Relaxed structures from a DFT study of the aqueous equilibrium [MoO2(H3SiO4)2(H2O)2] ⇌ [MoO2(H3SiO4)2(OH)]⁻ + H2O + H⁺; ligand, in any protonation state: silicate

They can include metastable forms and fragments. Learned potentials proposed many of the starting structures.

A dissolved species (10 H, 1 Mo, 12 O and 2 Si atoms, singlet), relaxed in B3LYP-D4 in a continuum of water:
25
pbc="F F F"
Mo 0.077 1.331 1.126
O -2.218 -1.084 -0.509
Si -2.96 -0.166 0.649
O -1.778 0.818 1.131
O -4.181 0.744 0.072
O -3.582 -1.097 1.838
O 2.268 0.552 -2.053
Si 2.87 0.331 -0.538
O 1.876 1.121 0.449
O 2.795 -1.254 -0.103
O 4.364 0.956 -0.356
O -0.102 3.003 0.871
O 0.22 -1.052 0.946
O 0.409 1.192 2.789
O -0.353 0.95 -1.19
H -2.698 -1.789 -0.971
H -5.065 0.36 -0.027
H -3.019 -1.767 2.256
H 2.646 0.104 -2.825
H 3.109 -1.957 -0.692
H 5.133 0.513 -0.744
H -0.435 -1.417 0.32
H 1.095 -1.374 0.637
H -0.92 0.169 -1.339
H 0.45 0.811 -1.737

A dissolved species (10 H, 1 Mo, 12 O and 2 Si atoms, singlet), relaxed in B3LYP-D4 in a continuum of water:
25
pbc="F F F"
Mo 0.463 -0.839 -1.453
O -3.079 0.266 -0.123
Si -2.379 1.028 -1.403
O -1.187 0.068 -1.893
O -1.671 2.436 -0.928
O -3.405 1.233 -2.652
O 2.626 -2.72 1.871
Si 2.475 -1.204 1.293
O 1.835 -1.292 -0.184
O 1.367 -0.295 2.117
O 3.961 -0.53 1.344
O 1.439 -0.221 -2.703
O 0.752 1.221 -0.267
O 0.046 -2.402 -1.979
O -0.796 -1.189 0.541
H -3.716 0.718 0.452
H -2.161 3.111 -0.433
H -4.165 1.829 -2.57
H 3.208 -2.895 2.626
H 1.499 -0.078 3.052
H 4.064 0.409 1.124
H 0.022 1.865 -0.397
H 0.828 1.095 0.697
H -1.687 -0.778 0.535
H -0.34 -0.838 1.332

A dissolved species (10 H, 1 Mo, 12 O and 2 Si atoms, singlet), relaxed in B3LYP-D4 in a continuum of water:
25
pbc="F F F"
Mo 0.068 1.557 0.91
O -2.354 -1.565 1.122
Si -2.875 -0.109 0.56
O -1.774 0.983 0.991
O -2.902 -0.111 -1.085
O -4.297 0.339 1.217
O 2.297 0.09 -2.006
Si 2.882 0.242 -0.476
O 1.871 1.222 0.304
O 2.832 -1.209 0.298
O 4.359 0.929 -0.431
O -0.147 3.135 0.311
O 0.289 -0.76 1.317
O 0.364 1.808 2.566
O -0.293 0.794 -1.308
H -2.705 -2.393 0.759
H -3.454 -0.732 -1.583
H -5.059 -0.26 1.193
H 2.665 -0.558 -2.626
H 3.199 -2.008 -0.111
H 5.127 0.468 -0.801
H -0.495 -1.338 1.219
H 1.08 -1.234 0.988
H -1.124 0.329 -1.531
H 0.446 0.38 -1.798

A dissolved species (8 H, 1 Mo, 11 O and 2 Si atoms, singlet), relaxed in B3LYP-D4 in a continuum of water:
22
pbc="F F F"
Mo -0.812 -2.023 -0.365
O -0.399 -1.336 1.338
Si 0.078 -0.097 2.281
O -1.233 0.879 2.361
O 1.346 0.588 1.499
O 0.608 -0.572 3.742
O -0.036 -1.103 -1.809
Si 0.806 0.216 -2.289
O 1.462 -0.151 -3.731
O 1.988 0.582 -1.233
O -0.333 1.399 -2.365
O 0.014 -3.504 -0.372
O -1.978 0.321 -0.341
O -2.436 -2.459 -0.591
H -1.199 1.714 2.854
H 1.909 1.231 1.959
H -0.025 -0.844 4.425
H 2.036 0.486 -4.184
H 1.773 0.643 -0.274
H -0.064 2.326 -2.453
H -1.569 0.939 -0.98
H -1.934 0.766 0.526

A dissolved species (10 H, 1 Mo, 12 O and 2 Si atoms, singlet), relaxed in B3LYP-D4 in a continuum of water:
25
pbc="F F F"
Mo -0.38 -1.807 0.252
O 1.142 -0.812 0.833
Si 1.489 0.543 1.679
O 0.569 0.525 3.026
O 1.226 1.895 0.773
O 3.087 0.502 1.986
O -0.121 -1.099 -1.505
Si 0.153 0.224 -2.41
O 0.394 -0.294 -3.936
O -1.216 1.122 -2.225
O 1.471 1.063 -1.943
O -2.191 -2.237 -0.051
O -0.825 -1.684 2.164
O -1.372 0.451 0.45
O 0.266 -3.348 0.095
H 0.296 2.174 0.715
H 3.559 1.32 2.206
H 0.724 0.323 -4.607
H -1.251 2.022 -2.584
H 1.469 1.475 -1.052
H -2.896 -1.579 0.078
H -0.088 -0.213 2.999
H -1.73 -1.943 2.402
H -1.646 0.856 -0.399
H -2.126 0.52 1.054

A dissolved species (8 H, 1 Mo, 11 O and 2 Si atoms, singlet), relaxed in B3LYP-D4 in a continuum of water:
22
pbc="F F F"
Mo 0.214 -1.995 0.942
O -1.218 -0.911 1.495
Si -2.079 0.447 1.183
O -2.298 0.657 -0.416
O -3.519 0.25 1.909
O -1.166 1.649 1.833
O 1.025 -1.466 -0.672
Si 1.4 -0.309 -1.756
O 0.01 0.524 -2.008
O 1.872 -0.907 -3.192
O 2.561 0.579 -1.02
O -0.55 -3.447 0.516
O 1.314 0.315 1.534
O 1.286 -2.442 2.179
H -1.509 0.664 -1.004
H -4.197 0.941 1.853
H -1.346 2.572 1.598
H -0.041 1.172 -2.728
H 2.753 -1.301 -3.289
H 2.955 1.345 -1.464
H 1.894 0.657 0.827
H 0.637 1.006 1.68

A dissolved species (8 H, 1 Mo, 11 O and 2 Si atoms, singlet), relaxed in B3LYP-D4 in a continuum of water:
22
pbc="F F F"
Mo 0.299 -1.581 -0.104
O 0.042 -1.067 1.699
Si -0.633 -0.343 2.981
O -1.385 0.969 2.337
O 0.458 0.082 4.118
O -1.65 -1.416 3.665
O 1.034 -0.619 -1.559
Si 1.05 0.37 -2.843
O 2.523 1.005 -3.136
O -0.051 1.528 -2.459
O 0.642 -0.517 -4.146
O 1.582 -2.673 0.135
O -1.193 0.27 -0.304
O -0.982 -2.558 -0.628
H -1.905 1.577 2.884
H 1.071 0.811 3.936
H -2.004 -1.25 4.552
H 2.878 1.685 -2.543
H -0.289 2.224 -3.09
H 0.835 -0.186 -5.036
H -0.953 0.93 -0.988
H -1.369 0.757 0.529

A dissolved species (10 H, 1 Mo, 12 O and 2 Si atoms, singlet), relaxed in B3LYP-D4 in a continuum of water:
25
pbc="F F F"
Mo -0.345 -1.922 -0.687
O 0.347 0.389 -1.176
Si 1.877 0.988 -0.986
O 2.075 0.936 0.646
O 2.913 0.062 -1.825
O 2.06 2.487 -1.587
O -1.911 -0.891 -0.232
Si -2.5 0.373 0.583
O -1.753 1.666 -0.134
O -2.166 0.318 2.181
O -4.114 0.399 0.373
O 1.589 -2.067 -0.764
O 0.28 -0.979 1.46
O -0.638 -2.192 -2.338
O -0.724 -3.382 0.092
H 1.702 3.252 -1.112
H -4.659 1.056 0.832
H 2.916 1.187 1.058
H -0.397 0.994 -0.912
H -1.268 -0.024 2.365
H -1.668 2.513 0.331
H 2.727 -0.89 -1.669
H 1.004 -0.314 1.377
H 0.614 -1.665 2.06
H 2.04 -2.293 0.066

A dissolved species (10 H, 1 Mo, 12 O and 2 Si atoms, singlet), relaxed in B3LYP-D4 in a continuum of water:
25
pbc="F F F"
Mo 0.009 -1.85 -1.067
O 0.659 0.585 -0.946
Si 2.07 1.113 -0.277
O 1.917 0.683 1.305
O 3.312 0.398 -1.04
O 2.315 2.71 -0.462
O -1.688 -0.964 -0.777
Si -2.523 0.164 0.006
O -1.778 1.59 -0.356
O -2.375 -0.19 1.603
O -4.063 0.116 -0.519
O 1.908 -1.941 -0.704
O 0.133 -1.413 1.235
O 0.14 -1.671 -2.753
O -0.46 -3.462 -0.818
H 1.85 3.342 0.108
H -4.708 0.779 -0.229
H 2.652 0.807 1.925
H -0.157 1.128 -0.804
H -2.712 0.396 2.297
H -1.928 2.398 0.158
H 3.163 -0.569 -1.117
H 0.8 -0.722 1.457
H -0.707 -1.096 1.628
H 2.173 -2.333 0.145

A dissolved species with 12 outer waters (34 H, 1 Mo, 24 O and 2 Si atoms, singlet), relaxed in B3LYP-D4 in a continuum of water:
61
pbc="F F F"
Mo 0.361 1.695 1.727
O -2.09 -1.355 1.58
Si -2.592 0.161 1.194
O -1.519 1.241 1.75
O -2.636 0.309 -0.444
O -4.036 0.476 1.884
O 2.344 -0.477 -0.968
Si 2.983 -0.074 0.499
O 2.11 1.123 1.182
O 2.774 -1.371 1.477
O 4.519 0.42 0.378
O 0.296 3.235 1.003
O 0.367 -0.591 2.388
O 0.625 2.059 3.368
O -0.002 0.863 -0.528
H -1.943 -2.027 0.856
H -3.123 -0.398 -0.942
H -4.771 -0.112 1.556
H 2.736 -0.093 -1.807
H 2.819 -2.3 1.107
H 5.06 0.216 -0.438
H -0.428 -1.101 2.106
H 1.178 -1.093 2.132
H -0.899 0.526 -0.756
H 0.674 0.239 -0.87
O -1.455 5.058 -1.251
H -1.985 5.349 -2.008
H -0.873 4.351 -1.612
O 0.087 -0.645 5.192
H -0.041 -1.585 5.388
H 0.199 -0.612 4.217
O -1.661 -3.105 -0.393
H -1.692 -4.033 -0.112
H -0.755 -2.969 -0.772
O 2.719 -3.817 0.436
H 2.323 -4.453 1.052
H 2.022 -3.638 -0.238
O 3.47 0.614 -3.094
H 3.147 0.391 -3.98
H 3.301 1.59 -2.963
O -4.466 2.778 3.4
H -5.408 2.819 3.622
H -4.371 1.959 2.868
O 2.964 3.156 -2.45
H 1.978 3.193 -2.378
H 3.202 3.85 -3.083
O 5.853 0.001 -1.885
H 5.085 0.163 -2.482
H 6.105 -0.923 -2.036
O 0.231 3.038 -2.212
H -0.119 2.719 -3.058
H 0.134 2.274 -1.593
O -3.906 -1.873 -1.385
H -4.149 -2.038 -2.308
H -3.146 -2.468 -1.183
O -5.719 -1.266 0.682
H -5.177 -1.591 -0.072
H -5.908 -2.053 1.215
O 0.881 -2.8 -1.365
H 1.355 -1.938 -1.296
H 0.964 -3.068 -2.293

A dissolved species with 12 outer waters (34 H, 1 Mo, 24 O and 2 Si atoms, singlet), relaxed in B3LYP-D4 in a continuum of water:
61
pbc="F F F"
Mo -0.206 1.929 0.899
O -3.011 -0.918 0.89
Si -3.149 0.487 0.072
O -2.067 1.533 0.707
O -2.784 0.271 -1.514
O -4.641 1.113 0.249
O 2.139 0.906 -2.08
Si 2.502 0.493 -0.542
O 1.584 1.459 0.398
O 2.076 -1.084 -0.349
O 4.056 0.747 -0.136
O -0.224 3.605 0.553
O -0.24 -0.451 1.026
O -0.047 1.891 2.602
O -0.423 1.608 -1.422
H -3.273 -1.781 0.457
H -2.524 -0.629 -1.858
H -4.762 2.08 0.011
H 2.25 0.244 -2.822
H 2.56 -1.678 0.3
H 4.676 -0.028 0.024
H -1.102 -0.914 1.003
H 0.41 -0.955 0.497
H -1.198 1.071 -1.702
H 0.375 1.312 -1.911
O -4.774 3.682 -0.366
H -3.882 3.91 -0.736
H -5.404 3.89 -1.073
O 4.367 2.153 2.249
H 5.258 1.964 2.581
H 4.314 1.689 1.383
O -6.439 0.136 2.13
H -5.811 0.478 1.456
H -6.905 -0.586 1.684
O -2.012 -2.12 -2.417
H -2.246 -2.294 -3.341
H -1.029 -2.242 -2.358
O -3.576 -3.159 -0.417
H -3.202 -3.953 -0.006
H -2.989 -2.958 -1.185
O 2.218 -1.67 3.642
H 2.289 -0.677 3.684
H 1.267 -1.847 3.574
O -2.279 4.242 -1.366
H -1.597 4.134 -0.673
H -2.067 3.537 -1.998
O 2.383 1.025 3.801
H 3.098 1.422 3.247
H 1.549 1.367 3.424
O 3.357 -2.568 1.404
H 2.956 -2.273 2.273
H 3.224 -3.526 1.352
O 0.688 -2.465 -2.283
H 0.911 -3.406 -2.214
H 1.154 -2.029 -1.529
O 5.6 -1.292 0.471
H 4.9 -1.877 0.848
H 5.96 -1.779 -0.286
O 2.268 -0.95 -3.98
H 1.814 -0.681 -4.792
H 1.661 -1.59 -3.538

A dissolved species (7 H, 1 Mo, 11 O and 2 Si atoms, charge -1, singlet), relaxed in B3LYP-D4 in a continuum of water:
21
pbc="F F F"
Mo -0.73 -1.658 0.315
O -2.503 -0.802 0.185
Si -2.125 0.73 0.68
O -0.603 0.378 1.089
O -3.031 1.255 1.936
O -2.322 1.833 -0.52
O 1.191 -1.438 0.213
Si 2.285 -0.241 0.204
O 1.942 0.894 1.327
O 2.21 0.407 -1.318
O 3.745 -0.912 0.499
O -0.498 -0.063 -1.773
O -0.971 -2.786 -0.956
O -0.88 -2.563 1.751
H -1.817 1.583 -1.315
H 2.574 1.292 -1.474
H 0.946 0.952 1.398
H -3.727 1.91 1.778
H 4.55 -0.383 0.391
H -0.681 -0.583 -2.57
H 0.447 0.194 -1.841

A dissolved species (5 H, 1 Mo, 10 O and 2 Si atoms, charge -1, singlet), relaxed in B3LYP-D4 in a continuum of water:
18
pbc="F F F"
Mo 0 -1.642 0.559
O 0.658 0.349 0.464
Si 1.9 0.168 1.502
O 1.6 -1.424 1.746
O 3.405 0.347 0.886
O 1.695 1.141 2.8
O -1.461 -0.04 -3.088
Si -1.809 0.339 -1.528
O -1.311 -0.941 -0.659
O -3.412 0.635 -1.356
O -1.057 1.685 -0.997
O -1.042 -2.291 1.747
O 0.621 -2.918 -0.393
H -0.298 1.427 -0.405
H 2.449 1.337 3.377
H -4.043 0.051 -1.803
H 3.846 1.208 0.937
H -1.741 0.569 -3.788

A dissolved species (9 H, 1 Mo, 12 O and 2 Si atoms, charge -1, singlet), relaxed in B3LYP-D4 in a continuum of water:
24
pbc="F F F"
Mo -0.638 -0.027 1.588
O -0.516 -1.897 0.987
Si 0.017 -2.843 -0.189
O -0.414 -4.377 0.187
O -0.68 -2.34 -1.596
O 1.653 -2.674 -0.281
O -0.586 1.908 1.345
Si 0.154 2.984 0.388
O -0.059 4.464 1.054
O -0.596 2.878 -1.085
O 1.747 2.643 0.245
O 1.134 0.135 0.5
O 0.013 -0.177 3.158
O -1.508 0.214 -0.804
O -2.344 -0.117 1.84
H 2.129 -2.922 -1.089
H 0.127 5.257 0.529
H -0.397 -2.701 -2.449
H 1.811 1.64 0.266
H -0.135 3.215 -1.868
H 1.568 -0.683 0.211
H -1.172 1.046 -1.192
H -0.129 -5.108 -0.383
H -1.181 -0.519 -1.362

A dissolved species (9 H, 1 Mo, 12 O and 2 Si atoms, charge -1, singlet), relaxed in B3LYP-D4 in a continuum of water:
24
pbc="F F F"
Mo -0.311 -0.609 1.353
O -0.283 1.264 1.684
Si -1.071 2.641 1.196
O -1.638 2.459 -0.273
O -0.021 3.917 1.369
O -2.184 2.871 2.402
O 0.219 -2.149 0.277
Si 0.565 -2.577 -1.237
O 0.901 -4.174 -1.248
O 1.88 -1.651 -1.62
O -0.659 -2.315 -2.296
O 1.883 -0.035 0.637
O -1.991 -0.895 1.422
O 0.296 -1.168 2.849
O -0.674 0.221 -0.861
H 0.561 4.096 0.617
H -2.779 3.63 2.315
H 1.06 -4.626 -2.09
H 2.167 -1.552 -2.54
H -1.042 -1.422 -2.222
H 2.113 -0.453 -0.223
H 1.989 0.921 0.511
H 0.156 0.449 -1.309
H -1.139 1.155 -0.713

A dissolved species (7 H, 1 Mo, 11 O and 2 Si atoms, charge -1, singlet), relaxed in B3LYP-D4 in a continuum of water:
21
pbc="F F F"
Mo -0.288 -1.436 -1.546
O 2.551 -1.474 2.018
Si 1.948 -0.534 0.817
O 0.54 -1.022 0.226
O 1.685 0.994 1.397
O 3.119 -0.552 -0.331
O -2.137 0.306 1.564
Si -1.78 1.103 0.164
O -1.524 -0.006 -0.974
O -3.059 1.995 -0.365
O -0.556 2.163 0.401
O -1.488 -1.492 -3.083
O -0.437 -3.11 -1.238
O 1.183 -1.113 -2.381
H -2.245 0.835 2.368
H 2.781 -0.66 -1.241
H -3.32 2.77 0.154
H 2.413 1.495 1.795
H 0.28 1.814 0.791
H 2.12 -1.444 2.885
H -1.786 -0.632 -3.422

A dissolved species (7 H, 1 Mo, 11 O and 2 Si atoms, charge -1, singlet), relaxed in B3LYP-D4 in a continuum of water:
21
pbc="F F F"
Mo 1.718 -0.322 -0.691
O 2.218 -0.665 1.191
Si 1.126 0.294 1.97
O 0.479 0.935 0.643
O 1.77 1.435 2.95
O 0.16 -0.723 2.832
O 0.287 0.047 -1.934
Si -1.264 0.524 -1.923
O -1.628 1.03 -3.434
O -2.129 -0.825 -1.511
O -1.51 1.719 -0.838
O -0.137 -1.943 0.113
O 2.867 0.849 -1.151
O 2.321 -1.795 -1.327
H 1.956 1.214 3.875
H -0.484 -0.354 3.455
H -2.537 1.287 -3.65
H -3.033 -0.722 -1.177
H -0.858 1.594 -0.088
H -0.355 -1.846 1.057
H -0.968 -1.732 -0.363

A dissolved species (5 H, 1 Mo, 10 O and 2 Si atoms, charge -1, singlet), relaxed in B3LYP-D4 in a continuum of water:
18
pbc="F F F"
Mo 0.773 1.426 0.601
O 1.581 0.238 -0.674
Si 1.42 -1.097 -1.588
O 1.567 -0.788 -3.192
O -0.078 -1.712 -1.392
O 2.615 -2.109 -1.093
O -0.75 -0.008 0.474
Si -1.774 0.736 1.5
O -0.754 1.987 1.775
O -2.088 -0.227 2.785
O -3.169 1.3 0.859
O 1.98 1.424 1.81
O 0.869 2.886 -0.281
H 2.757 -2.934 -1.581
H -2.875 -0.061 3.325
H 2.449 -0.601 -3.548
H -0.553 -1.211 -0.673
H -3.967 0.751 0.893

A dissolved species (7 H, 1 Mo, 11 O and 2 Si atoms, charge -1, singlet), relaxed in B3LYP-D4 in a continuum of water:
21
pbc="F F F"
Mo -1.318 -1.4 -1.043
O 1.649 -2.446 2.093
Si 1.396 -1.276 0.973
O -0.157 -1.313 0.579
O 1.809 0.164 1.677
O 2.345 -1.474 -0.354
O 0.414 1.997 -0.918
Si -0.933 1.796 0.013
O -1.673 0.479 -0.539
O -0.507 1.766 1.597
O -2.01 3.026 -0.153
O -2.6 -0.988 -2.457
O -2.2 -2.766 -0.514
O 0.002 -1.877 -2.038
H 1.048 2.683 -0.661
H 1.854 -1.669 -1.175
H 0.287 1.228 1.803
H 2.396 0.756 1.183
H -1.79 3.884 0.239
H 2.486 -2.447 2.581
H -2.497 -0.124 -2.886

A dissolved species with 12 outer waters (31 H, 1 Mo, 23 O and 2 Si atoms, charge -1, singlet), relaxed in B3LYP-D4 in a continuum of water:
57
pbc="F F F"
Mo -1.054 -1.057 1.16
O -2.786 -0.283 0.554
Si -2.472 1.335 0.725
O -0.957 1.137 1.27
O -3.563 1.967 1.744
O -2.531 2.199 -0.673
O 0.869 -0.912 1.256
Si 2.056 0.065 0.734
O 1.425 1.564 0.498
O 2.662 -0.523 -0.686
O 3.254 0.079 1.839
O -0.484 -0.45 -1.098
O -1.264 -2.593 0.414
O -1.4 -1.341 2.805
H -1.689 2.25 -1.184
H 3.625 -0.528 -0.792
H 0.453 1.578 0.815
H -3.782 2.939 1.732
H 3.824 0.894 1.98
H -0.712 -1.073 -1.821
H -0.361 0.436 -1.495
O 2.771 3.86 1.162
H 2.989 4.338 0.348
H 2.238 3.082 0.87
O 2.485 -4.245 2.226
H 3.182 -3.562 2.114
H 1.956 -4.23 1.396
O 4.558 -2.34 2.103
H 5.109 -2.431 1.311
H 4.15 -1.447 2.025
O 1.724 -2.717 -2.131
H 2.04 -1.912 -1.659
H 2.458 -2.994 -2.7
O -4.236 4.56 1.66
H -4.166 4.694 0.681
H -3.559 5.137 2.045
O -0.893 -2.407 -2.974
H -0.911 -2.092 -3.89
H 0.055 -2.613 -2.789
O 4.698 2.256 2.226
H 4.104 2.941 1.824
H 5.501 2.261 1.683
O -3.524 -1.659 -1.742
H -3.262 -1.123 -0.958
H -2.68 -1.956 -2.129
O -4.013 4.49 -1.059
H -3.439 5.15 -1.475
H -3.464 3.672 -1
O -4.557 -3.926 -0.543
H -5.38 -4.135 -1.007
H -4.211 -3.119 -0.996
O 0.876 -4.355 -0.057
H 0.066 -3.852 0.163
H 1.256 -3.845 -0.808
O -0.041 2.171 -1.829
H 0.7 2.188 -1.189
H 0.309 2.477 -2.679

A dissolved species with 12 outer waters (31 H, 1 Mo, 23 O and 2 Si atoms, charge -1, singlet), relaxed in B3LYP-D4 in a continuum of water:
57
pbc="F F F"
Mo -0.896 -1.504 0.572
O -2.756 -0.855 0.46
Si -2.531 0.719 0.904
O -0.967 0.526 1.285
O -3.486 1.19 2.126
O -2.794 1.743 -0.362
O 0.985 -1.167 0.425
Si 2.172 -0.077 0.251
O 2.641 0.566 1.682
O 1.614 1.078 -0.772
O 3.471 -0.858 -0.367
O -0.819 0.034 -1.478
O -1.102 -2.726 -0.632
O -0.934 -2.351 2.057
H -2.243 1.476 -1.124
H 2.282 1.658 -1.233
H 1.955 1.091 2.192
H -4.167 1.924 2.046
H 4.283 -0.315 -0.551
H -0.759 -0.417 -2.354
H 0.02 0.537 -1.387
O -5.296 3.097 1.929
H -5.138 3.803 2.575
H -5.091 3.497 1.046
O -2.989 -2.425 -2.779
H -2.46 -2.592 -1.976
H -2.348 -1.975 -3.362
O 5.477 0.912 -0.726
H 5.547 1.216 0.217
H 6.376 0.695 -1.018
O -1.37 -5.151 1.999
H -1.226 -4.184 2.051
H -1.627 -5.403 2.898
O 3.258 -3.027 -2.038
H 3.785 -2.823 -2.825
H 3.355 -2.238 -1.454
O 5.166 1.67 1.848
H 5.687 1.191 2.51
H 4.265 1.271 1.891
O 0.622 -3.382 -2.763
H 0.081 -3.246 -1.958
H 1.557 -3.237 -2.481
O 0.648 1.801 2.908
H -0.034 1.368 2.314
H 0.606 2.747 2.702
O -0.63 -1.273 -3.883
H -0.055 -2.036 -3.608
H -0.188 -0.848 -4.633
O -4.307 -0.804 3.906
H -4.692 -0.362 4.677
H -4.036 -0.071 3.31
O -4.55 3.842 -0.587
H -3.868 3.13 -0.591
H -4.051 4.671 -0.639
O 3.565 2.479 -1.959
H 4.355 2.019 -1.59
H 3.637 3.395 -1.65

A dissolved species with 12 outer waters (31 H, 1 Mo, 23 O and 2 Si atoms, charge -1, singlet), relaxed in B3LYP-D4 in a continuum of water:
57
pbc="F F F"
Mo -0.419 -1.729 -0.963
O 3.415 -0.505 1.264
Si 2.041 0.064 0.571
O 1.014 -1.118 0.257
O 1.331 1.151 1.595
O 2.49 0.845 -0.82
O -2.1 0.235 2.723
Si -2.099 0.539 1.114
O -1.63 -0.763 0.329
O -3.605 0.935 0.567
O -1.149 1.86 0.798
O -1.969 -1.548 -2.164
O -0.599 -3.327 -0.403
O 0.623 -1.858 -2.333
H -2.2 1.007 3.349
H 1.696 1.043 -1.373
H -4.137 1.597 1.034
H 1.979 1.742 2.037
H -0.22 1.765 1.131
H 3.901 0.168 1.783
H -2.853 -1.371 -1.752
O -2.392 2.387 4.291
H -1.685 2.456 4.95
H -2.21 3.11 3.639
O -1.451 0.385 -3.998
H -1.757 -0.364 -3.427
H -2.24 0.926 -4.153
O 4.204 3.003 -0.292
H 3.588 2.306 -0.611
H 3.76 3.84 -0.495
O -0.129 -1.552 3.607
H -0.824 -0.914 3.335
H -0.003 -1.387 4.553
O 3.352 -3.028 2.511
H 4.219 -3.157 2.922
H 3.407 -2.145 2.089
O -4.475 -1.017 -1.189
H -4.308 -0.263 -0.58
H -5.013 -0.649 -1.907
O -2.035 -3.389 -4.149
H -2.035 -2.704 -3.432
H -1.821 -2.898 -4.957
O -1.972 4.131 2.208
H -1.635 3.425 1.611
H -1.238 4.757 2.298
O -0.089 0.817 -1.675
H -0.572 1.433 -1.094
H -0.53 0.858 -2.557
O 3.843 2.111 2.289
H 4.261 2.589 3.02
H 4.093 2.59 1.462
O 0.037 -5.102 -3.477
H -0.702 -4.504 -3.742
H -0.068 -5.885 -4.037
O 3.284 -1.091 -2.815
H 2.371 -1.442 -2.774
H 3.254 -0.364 -2.166

A dissolved species with 12 outer waters (31 H, 1 Mo, 23 O and 2 Si atoms, charge -1, singlet), relaxed in B3LYP-D4 in a continuum of water:
57
pbc="F F F"
Mo 0.372 -2.12 -1.957
O 2.824 -1.752 1.836
Si 2.398 -0.934 0.495
O 1.05 -1.458 -0.202
O 2.16 0.66 0.865
O 3.667 -1.095 -0.553
O -1.663 -0.193 0.67
Si -1.173 0.59 -0.686
O -0.756 -0.508 -1.786
O -2.406 1.479 -1.319
O 0.014 1.679 -0.358
O -0.65 -2.33 -3.593
O -0.03 -3.672 -1.346
O 1.952 -2.107 -2.646
H -1.905 0.357 1.466
H 3.407 -1.392 -1.447
H -2.775 2.169 -0.717
H 2.954 1.254 1.036
H 0.842 1.348 0.075
H 2.248 -1.619 2.644
H -0.759 -1.524 -4.165
O 4.268 2.201 1.228
H 4.926 1.72 0.664
H 4.612 2.14 2.132
O -1.868 -2.914 0.925
H -1.302 -3.3 0.233
H -1.803 -1.939 0.788
O 1.2 -1.341 3.908
H 0.429 -1.937 3.741
H 0.881 -0.428 3.741
O 0.576 1.308 3.134
H 1.113 1.162 2.325
H 1.069 1.96 3.654
O -2.167 1.458 2.701
H -2.461 2.216 2.15
H -1.212 1.598 2.888
O -0.793 -3.153 3.42
H -1.552 -3.092 4.019
H -1.181 -3.09 2.508
O 5.767 0.699 -0.481
H 5.083 -0.008 -0.555
H 6.545 0.26 -0.105
O -2.982 3.282 0.689
H -3.716 3.914 0.73
H -2.155 3.821 0.601
O -1.153 -0.057 -5.019
H -1.368 -0.19 -5.954
H -2.019 0.15 -4.581
O -3.489 0.321 -3.625
H -3.548 -0.626 -3.359
H -3.189 0.785 -2.812
O -3.344 -2.381 -2.922
H -2.393 -2.477 -3.168
H -3.818 -2.996 -3.501
O -0.483 4.279 0.333
H -0.027 4.46 1.169
H -0.215 3.36 0.089
